Relaxed structures from a DFT study of a free-standing 1.47 nm diameter [100] nanowire of IrAl (Pm-3m); 38 atoms per repeat

They can include metastable forms, forms that only their symmetry keeps from distorting, and reference structures, such as a clean host or a free molecule. Many lattices were held, and may come from another functional.

A wire (19 Al and 19 Ir atoms), relaxed in PBEsol:
38
Lattice="2.994 0 0 0 25.2 0 0 -12.6 21.8238" pbc="T F F"
Ir 0 5.448 4.449
Ir 0 8.54 4.407
Al 1.497 10.13 5.54
Al 1.497 3.899 5.637
Al 1.497 7.018 5.659
Ir 0 11.405 7.14
Ir 0 8.517 7.223
Ir 0 2.644 7.257
Ir 0 5.572 7.253
Al 1.497 1.024 8.513
Al 1.497 12.837 8.479
Al 1.497 10.039 8.644
Al 1.497 4.067 8.678
Al 1.497 7.058 8.665
Ir 0 -0.163 10.062
Ir 0 2.642 10.184
Ir 0 5.583 10.194
Ir 0 8.574 10.169
Ir 0 11.632 10.159
Al 1.497 1.048 11.63
Al 1.497 4.053 11.669
Al 1.497 7.069 11.681
Al 1.497 10.045 11.679
Al 1.497 12.835 11.834
Ir 0 2.612 13.129
Ir 0 8.521 13.133
Ir 0 -0.205 13.15
Ir 0 5.558 13.185
Ir 0 11.409 13.183
Al 1.497 0.927 14.74
Al 1.497 4.032 14.65
Al 1.497 7.067 14.657
Al 1.497 10.233 14.845
Ir 0 2.527 16.015
Ir 0 8.571 16.021
Ir 0 5.546 16.244
Al 1.497 3.866 17.448
Al 1.497 7.222 17.447

A wire (19 Al and 19 Ir atoms), relaxed in r2SCAN:
38
Lattice="2.994 0 0 0 25.2 0 0 -12.6 21.8238" pbc="T F F"
Ir 0 5.431 4.434
Ir 0 8.557 4.392
Al 1.497 3.915 5.648
Al 1.497 7.017 5.632
Al 1.497 10.118 5.552
Ir 0 11.416 7.132
Ir 0 2.634 7.247
Ir 0 5.576 7.243
Ir 0 8.516 7.215
Al 1.497 1.036 8.53
Al 1.497 12.838 8.473
Al 1.497 10.046 8.637
Al 1.497 4.061 8.673
Al 1.497 7.061 8.665
Ir 0 -0.178 10.046
Ir 0 2.633 10.188
Ir 0 5.581 10.191
Ir 0 8.583 10.17
Ir 0 11.651 10.157
Al 1.497 1.022 11.63
Al 1.497 4.054 11.672
Al 1.497 7.071 11.682
Al 1.497 10.057 11.684
Al 1.497 12.839 11.831
Ir 0 2.605 13.128
Ir 0 8.526 13.138
Ir 0 -0.22 13.168
Ir 0 5.559 13.194
Ir 0 11.427 13.189
Al 1.497 0.939 14.729
Al 1.497 4.025 14.657
Al 1.497 7.072 14.67
Al 1.497 10.213 14.826
Ir 0 2.52 16.027
Ir 0 8.576 16.04
Ir 0 5.545 16.263
Al 1.497 3.86 17.45
Al 1.497 7.218 17.452
